Relaxed structures: C2/m TiO(20-1) on C2/m CuAl(001)

1 cell of TiO(20-1) on 1 of CuAl(001), with [010] along [010]; the film is strained by −1.6% and −4.9% in the plane and +2.2% along its normal. The learned potential PET-MAD placed the film on the substrate, for up to three pairs of terminations. DFT then relaxed up to 6 Å on each side of the interface, with the rest of the substrate held and the rest of the film rigid, and the same atoms of each slab alone.

The interface (15 Al, 15 Cu, 15 O and 15 Ti atoms), relaxed in r2SCAN+rVV10:
60
Lattice="4.0622 0 0 2.0311 5.966 0 0 0 40.96" pbc="T T F"
Cu 4.055 0.29 6.691
Al 2.024 1.685 6.685
Al 4.056 4.882 6.831
Cu 4.058 2.494 7.836
Cu 2.026 4.038 7.882
Al 4.062 0.186 9.178
Al 2.03 2.207 9.423
Al 4.058 4.18 9.669
Cu 2.03 0.324 10.884
Cu 4.061 1.933 10.917
Al 2.031 2.684 12.224
Cu 4.062 4.128 12.198
Al 2.031 5.571 12.173
Cu 2.031 0.349 13.476
Cu 4.062 1.987 13.544
Al 4.062 4.069 14.788
Al 4.062 0.113 15.004
Al 2.031 2.123 15.219
Cu 2.031 4.204 16.463
Cu 4.062 5.842 16.531
Al 4.062 0.617 17.84
Cu 2.031 2.055 17.791
Al 4.062 3.49 17.764
Cu 2.03 4.186 19.097
Cu 4.063 5.858 19.083
Al 2.031 1.937 20.392
Al 4.061 0.026 20.743
Al 4.062 4.12 20.687
Cu 4.059 2.094 21.897
Cu 2.032 3.805 22.011
Ti 2.034 5.785 23.768
O 4.065 1.885 23.921
Ti 2.033 2.03 23.884
Ti 4.064 3.908 23.923
O 4.065 5.937 23.906
Ti 2.035 3.875 25.826
O 2.034 1.981 25.95
O 2.035 5.928 25.931
Ti 2.036 0.091 26.04
O 4.067 4 25.97
Ti 4.069 0.047 28.042
Ti 2.037 1.929 28.024
O 2.037 3.994 27.957
O 4.068 2.07 28.107
Ti 4.068 4.133 28.084
Ti 2.04 0.008 30.058
O 4.071 0.061 30.13
O 2.036 2.079 30.125
O 4.064 4.054 30.132
Ti 4.066 2.136 30.222
O 2.037 0.042 32.172
Ti 4.069 0.189 32.242
Ti 2.034 2.049 32.252
Ti 4.068 3.971 32.256
O 2.037 4.086 32.254
Ti 2.035 4.172 34.238
O 4.062 0.075 34.293
Ti 4.067 1.964 34.254
O 2.036 2.153 34.377
O 4.066 4.026 34.373

The strained slab of C2/m TiO(20-1) alone (15 O and 15 Ti atoms), relaxed in r2SCAN+rVV10:
30
Lattice="4.0622 0 0 2.0311 5.966 0 0 0 24" pbc="T T F"
O 4.072 1.948 6.563
O 4.072 5.886 6.654
Ti 2.041 1.992 7.011
Ti 4.071 3.884 7.042
Ti 2.039 5.859 6.979
Ti 2.04 3.856 8.84
Ti 4.071 5.963 8.85
O 2.039 1.925 9.001
O 2.04 5.951 9.003
O 4.072 3.923 9.072
O 2.041 3.929 10.983
Ti 2.04 1.85 11.056
O 4.07 1.998 11.143
Ti 4.072 4.053 11.125
Ti 2.04 5.949 11.093
Ti 4.075 5.905 13.092
O 2.039 2.01 13.159
O 4.068 3.985 13.167
O 2.044 5.959 13.165
Ti 4.07 2.068 13.256
O 4.072 5.939 15.206
Ti 4.072 0.121 15.276
Ti 2.038 1.98 15.286
Ti 4.071 3.902 15.291
O 2.04 4.017 15.288
O 0.003 0.006 17.328
Ti 4.07 1.895 17.288
Ti 2.038 4.103 17.273
O 2.04 2.084 17.412
O 4.069 3.957 17.408

The interface (15 Al, 15 Cu, 15 O and 15 Ti atoms), relaxed in r2SCAN+rVV10:
60
Lattice="4.0622 0 0 2.0311 5.966 0 0 0 40.96" pbc="T T F"
Al 4.059 0.045 6.654
Al 2.025 2.29 6.663
Al 4.056 4.137 7.018
Cu 2.03 0.354 8.218
Cu 4.059 1.963 8.254
Al 2.029 5.584 9.528
Al 2.029 2.708 9.564
Cu 4.058 4.15 9.595
Cu 2.029 0.366 10.854
Cu 4.06 1.979 10.877
Al 4.062 4.069 12.125
Al 4.062 0.113 12.34
Al 2.031 2.123 12.556
Cu 2.031 4.204 13.8
Cu 4.062 5.842 13.867
Cu 2.031 2.064 15.145
Al 4.062 3.508 15.12
Al 4.062 0.62 15.171
Cu 2.031 4.252 16.423
Cu 4.062 5.889 16.491
Al 2.03 1.988 17.734
Al 4.063 4.036 17.963
Al 4.065 0.055 18.16
Cu 4.062 2.126 19.37
Cu 2.033 3.781 19.424
Al 2.033 1.418 20.724
Cu 2.032 5.921 20.757
Al 4.064 4.511 20.86
Cu 4.065 2.193 21.857
Cu 2.033 3.726 22.032
Ti 2.035 5.728 23.724
O 4.064 1.824 23.948
Ti 2.034 1.957 23.871
O 4.066 5.868 23.94
Ti 4.066 3.838 23.952
Ti 2.035 3.816 25.856
O 2.035 5.862 25.935
O 2.034 1.926 25.97
O 4.066 3.946 25.994
Ti 2.035 0.039 26.067
Ti 2.036 1.872 28.048
O 2.036 3.941 27.985
O 4.067 2.017 28.13
Ti 4.067 4.082 28.104
Ti 2.037 5.959 28.06
O 2.035 2.029 30.147
Ti 4.071 5.924 30.08
O 0.009 0.012 30.153
Ti 4.066 2.087 30.244
O 4.064 4.004 30.155
O 4.067 5.958 32.194
Ti 4.068 0.14 32.264
Ti 2.034 1.999 32.274
Ti 4.067 3.921 32.279
O 2.037 4.036 32.276
O 4.062 0.025 34.316
Ti 4.066 1.914 34.276
Ti 2.035 4.122 34.261
O 2.036 2.103 34.4
O 4.065 3.976 34.395

The interface (15 Al, 15 Cu, 15 O and 15 Ti atoms), relaxed in r2SCAN+rVV10:
60
Lattice="4.0622 0 0 2.0311 5.966 0 0 0 40.96" pbc="T T F"
Cu 4.061 2.421 6.577
Cu 2.027 4.031 6.625
Al 4.059 0.181 7.703
Al 2.029 2.011 7.775
Al 4.056 4.26 8.113
Cu 2.03 0.346 9.443
Cu 4.06 1.959 9.44
Al 2.03 2.704 10.717
Cu 4.059 4.131 10.706
Al 2.031 5.558 10.664
Cu 2.031 0.349 11.971
Cu 4.062 1.987 12.038
Al 4.062 4.069 13.282
Al 4.062 0.113 13.498
Al 2.031 2.123 13.713
Cu 2.031 4.204 14.957
Cu 4.062 5.842 15.025
Al 4.062 0.62 16.328
Cu 2.031 2.064 16.303
Al 4.062 3.508 16.277
Cu 2.033 4.258 17.599
Cu 4.062 5.882 17.649
Al 2.032 2.003 18.856
Al 4.067 3.968 19.064
Al 4.065 0.044 19.354
Cu 4.068 2.14 20.62
Cu 2.037 3.749 20.652
Al 2.038 1.417 21.715
Al 4.069 4.437 21.802
Cu 2.038 5.934 21.995
O 4.07 3.913 23.677
O 2.04 2.034 23.752
Ti 4.071 1.785 23.923
Ti 2.039 4.145 23.929
Ti 4.07 5.942 24.116
Ti 2.039 5.871 25.899
Ti 2.039 2.038 25.955
O 4.07 1.998 26.026
O 2.039 3.949 25.988
O 4.07 5.948 26.142
O 2.04 5.948 28.036
Ti 4.071 2.005 28.125
Ti 2.04 3.859 28.082
Ti 2.04 0.121 28.18
O 4.071 4.023 28.186
Ti 2.043 1.967 30.137
O 2.036 0.047 30.211
O 4.074 2.021 30.209
O 2.038 4.038 30.204
Ti 4.069 4.095 30.301
O 4.071 0.079 32.333
O 2.04 2.001 32.251
Ti 4.071 2.148 32.321
Ti 2.037 4.008 32.331
Ti 4.071 5.93 32.335
Ti 4.069 0.165 34.318
Ti 4.069 3.923 34.333
O 4.065 2.034 34.372
O 2.037 0.019 34.452
O 2.039 4.112 34.456
